Relaxed point defects in Mg2Ni3O8 (C2/m)

Each is one defect in a periodic cell, named by the atoms that it adds and removes. Nearby atoms may have rearranged, and its site needn't be the most stable one. Unless it was free, the lattice is the bulk crystal's, which may come from another functional.

Te in place of one Ni atom (Mg12Ni17O48Te, charge +2), loosely relaxed in r2SCAN:
78
Lattice="2.9321 0 -9.0239 4.969 8.3786 -0.0005 4.969 -8.3786 -0.0005" pbc="T T T"
O 11.564 1.265 -8.577
O 6.602 -4.051 -8.528
O 6.618 -1.524 -8.534
O 11.586 -1.279 -8.536
Mg 9.789 -0.038 -8.458
O 6.63 1.526 -8.537
Mg 4.978 2.803 -8.45
O 6.632 4.064 -8.536
Mg 4.901 -2.797 -8.382
O 8.332 -2.776 -7.212
O 3.404 -0.001 -7.229
O 8.331 2.795 -7.212
O 8.406 -5.516 -7.111
O 8.341 0.009 -7.064
O 8.342 5.584 -7.05
Te 7.168 -6.886 -6.768
Ni 7.168 -4.127 -6.769
Ni 7.169 -1.346 -6.769
Ni 7.168 1.379 -6.768
Ni 7.168 4.206 -6.768
Ni 7.168 6.926 -6.768
O 5.996 0.009 -6.474
O 5.994 5.584 -6.487
O 5.93 -5.516 -6.427
O 6.005 -2.776 -6.325
O 10.933 -0.001 -6.308
O 6.005 2.795 -6.324
Mg 9.436 -2.797 -5.154
Mg 4.549 -0.039 -5.08
Mg 9.358 2.803 -5.087
O 7.734 -4.052 -5.009
O 7.719 -1.524 -5.003
O 2.75 -1.279 -5.001
O 2.773 1.266 -4.959
O 7.706 1.526 -5
O 7.704 4.064 -5.001
Ni 6.446 -2.8 -4.503
Ni 6.436 2.796 -4.51
Ni 6.425 8.338 -4.474
O 5.167 -4.068 -4.017
O 5.166 -1.56 -4.009
O 10.134 -1.279 -4.011
O 10.125 1.241 -4.016
O 5.162 1.535 -4.015
O 5.166 4.066 -4.02
Mg 3.442 -2.808 -3.852
Mg 8.381 -0.002 -3.865
Mg 3.487 2.83 -3.769
O 6.874 -2.811 -2.695
O 1.902 -0.025 -2.69
O 6.873 2.794 -2.693
O 6.875 -5.602 -2.534
O 6.875 -0.01 -2.527
O 6.882 5.578 -2.531
Ni 5.703 -6.973 -2.256
Ni 5.702 -4.227 -2.257
Ni 5.702 -1.388 -2.257
Ni 5.702 1.368 -2.256
Ni 5.702 4.213 -2.256
Ni 5.702 6.935 -2.256
O 4.529 -5.602 -1.979
O 4.53 -0.01 -1.986
O 4.523 5.578 -1.982
O 4.53 -2.811 -1.819
O 9.503 -0.025 -1.823
O 4.532 2.794 -1.82
Mg 7.963 -2.807 -0.661
Mg 7.918 2.83 -0.743
Mg 3.023 -0.002 -0.649
O 6.238 -4.068 -0.496
O 6.239 -1.56 -0.505
O 1.271 -1.279 -0.501
O 1.28 1.241 -0.497
O 6.242 1.536 -0.497
O 6.239 4.066 -0.493
Ni 4.959 -2.8 -0.011
Ni 4.969 2.796 -0.003
Ni 4.98 8.337 -0.04

Te in place of one Ni atom (Mg12Ni17O48Te), loosely relaxed in r2SCAN:
78
Lattice="2.9321 0 -9.0239 4.969 8.3786 -0.0005 4.969 -8.3786 -0.0005" pbc="T T T"
O 11.56 1.276 -8.581
O 6.603 -4.035 -8.524
O 6.61 -1.51 -8.542
O 11.584 -1.274 -8.542
O 6.619 1.529 -8.545
O 6.625 4.063 -8.538
Mg 4.903 -2.789 -8.368
Mg 9.809 -0.035 -8.429
Mg 4.965 2.801 -8.439
O 8.357 -2.708 -7.223
O 3.403 0.007 -7.192
O 8.33 2.79 -7.215
O 8.411 -5.536 -7.102
O 8.339 0.03 -7.07
O 8.356 5.568 -7.044
Te 7.158 -6.886 -6.764
Ni 7.164 -4.103 -6.767
Ni 7.164 -1.331 -6.768
Ni 7.161 1.385 -6.768
Ni 7.164 4.211 -6.766
Ni 7.163 6.922 -6.767
O 5.985 0.028 -6.466
O 5.974 5.569 -6.488
O 5.905 -5.539 -6.432
O 5.975 -2.715 -6.317
O 10.919 0.005 -6.34
O 5.994 2.795 -6.32
Mg 9.424 -2.787 -5.166
Mg 4.515 -0.035 -5.108
Mg 9.36 2.798 -5.089
O 7.726 -4.035 -5.01
O 7.717 -1.511 -4.994
O 2.741 -1.273 -4.992
O 2.763 1.278 -4.951
O 7.704 1.529 -4.99
O 7.702 4.062 -4.995
Ni 6.439 -2.783 -4.505
Ni 6.428 2.796 -4.507
Ni 6.417 8.341 -4.467
O 5.159 -4.059 -4.02
O 5.153 -1.543 -4.014
O 10.118 -1.286 -4.01
O 10.12 1.249 -4.015
O 5.148 1.537 -4.022
O 5.155 4.069 -4.023
Mg 3.439 -2.796 -3.859
Mg 8.403 -0.001 -3.847
Mg 3.475 2.84 -3.782
O 6.871 -2.8 -2.688
O 6.87 2.796 -2.689
O 1.907 -0.021 -2.644
O 6.874 -5.59 -2.537
O 6.871 0 -2.537
O 6.881 5.575 -2.539
Ni 5.696 -6.97 -2.254
Ni 5.697 -4.217 -2.255
Ni 5.697 -1.376 -2.257
Ni 5.696 1.373 -2.256
Ni 5.697 4.216 -2.255
Ni 5.697 6.938 -2.254
O 4.52 -5.59 -1.974
O 4.523 0 -1.974
O 4.514 5.575 -1.971
O 9.488 -0.021 -1.861
O 4.522 -2.801 -1.824
O 4.523 2.798 -1.823
Mg 7.955 -2.797 -0.651
Mg 2.989 0 -0.665
Mg 7.919 2.84 -0.727
O 6.236 -4.059 -0.491
O 6.241 -1.543 -0.5
O 1.275 -1.286 -0.496
O 1.271 1.25 -0.491
O 6.244 1.536 -0.491
O 6.24 4.068 -0.487
Ni 4.956 -2.782 -0.008
Ni 4.964 2.796 -0.004
Ni 4.976 8.341 -0.039

Te in place of one Ni atom (Mg12Ni17O48Te, charge +1, atomic moments summing to 1 μB), loosely relaxed in r2SCAN:
78
Lattice="2.9321 0 -9.0239 4.969 8.3786 -0.0005 4.969 -8.3786 -0.0005" pbc="T T T"
O 11.566 1.247 -8.58
O 6.618 -4.043 -8.52
O 6.619 -1.511 -8.537
O 11.584 -1.291 -8.537
O 6.626 1.529 -8.539
O 6.625 4.061 -8.536
Mg 4.925 -2.8 -8.353
Mg 9.792 -0.04 -8.439
Mg 4.967 2.793 -8.443
O 8.373 -2.672 -7.232
O 3.392 -0.027 -7.228
O 8.331 2.802 -7.222
O 8.448 -5.606 -7.106
O 8.348 0.036 -7.064
O 8.342 5.573 -7.054
Te 7.169 -6.894 -6.768
Ni 7.169 -4.118 -6.769
Ni 7.169 -1.328 -6.769
Ni 7.168 1.388 -6.768
Ni 7.169 4.202 -6.768
Ni 7.168 6.914 -6.768
O 5.988 0.036 -6.473
O 5.995 5.573 -6.482
O 5.889 -5.608 -6.431
O 5.965 -2.673 -6.305
O 10.945 -0.027 -6.309
O 6.006 2.802 -6.315
Mg 9.412 -2.8 -5.183
Mg 4.545 -0.039 -5.097
Mg 9.37 2.793 -5.093
O 7.719 -4.043 -5.017
O 7.718 -1.511 -4.999
O 2.751 -1.29 -4.999
O 2.771 1.247 -4.956
O 7.71 1.529 -4.997
O 7.712 4.061 -5
Ni 6.439 -2.782 -4.511
Ni 6.439 2.799 -4.507
Ni 6.426 8.326 -4.475
O 5.168 -4.067 -4.022
O 5.159 -1.544 -4.003
O 10.131 -1.292 -4.014
O 10.125 1.23 -4.012
O 5.16 1.538 -4.016
O 5.165 4.07 -4.023
Mg 3.456 -2.811 -3.851
Mg 8.388 -0.004 -3.86
Mg 3.478 2.84 -3.792
O 6.874 -2.81 -2.689
O 1.902 -0.033 -2.686
O 6.876 2.797 -2.687
O 6.875 -5.606 -2.537
O 6.876 -0.003 -2.532
O 6.885 5.574 -2.536
Ni 5.702 -6.978 -2.256
Ni 5.702 -4.223 -2.257
Ni 5.702 -1.384 -2.257
Ni 5.702 1.372 -2.256
Ni 5.702 4.212 -2.256
Ni 5.702 6.927 -2.257
O 4.529 -5.606 -1.976
O 4.528 -0.003 -1.982
O 4.52 5.574 -1.978
O 4.53 -2.809 -1.824
O 9.502 -0.033 -1.826
O 4.529 2.797 -1.826
Mg 7.949 -2.811 -0.662
Mg 3.016 -0.004 -0.654
Mg 7.927 2.84 -0.721
O 6.237 -4.067 -0.491
O 6.246 -1.544 -0.511
O 1.273 -1.293 -0.499
O 1.28 1.231 -0.501
O 6.244 1.537 -0.497
O 6.24 4.07 -0.49
Ni 4.966 -2.781 -0.002
Ni 4.966 2.798 -0.005
Ni 4.979 8.325 -0.038
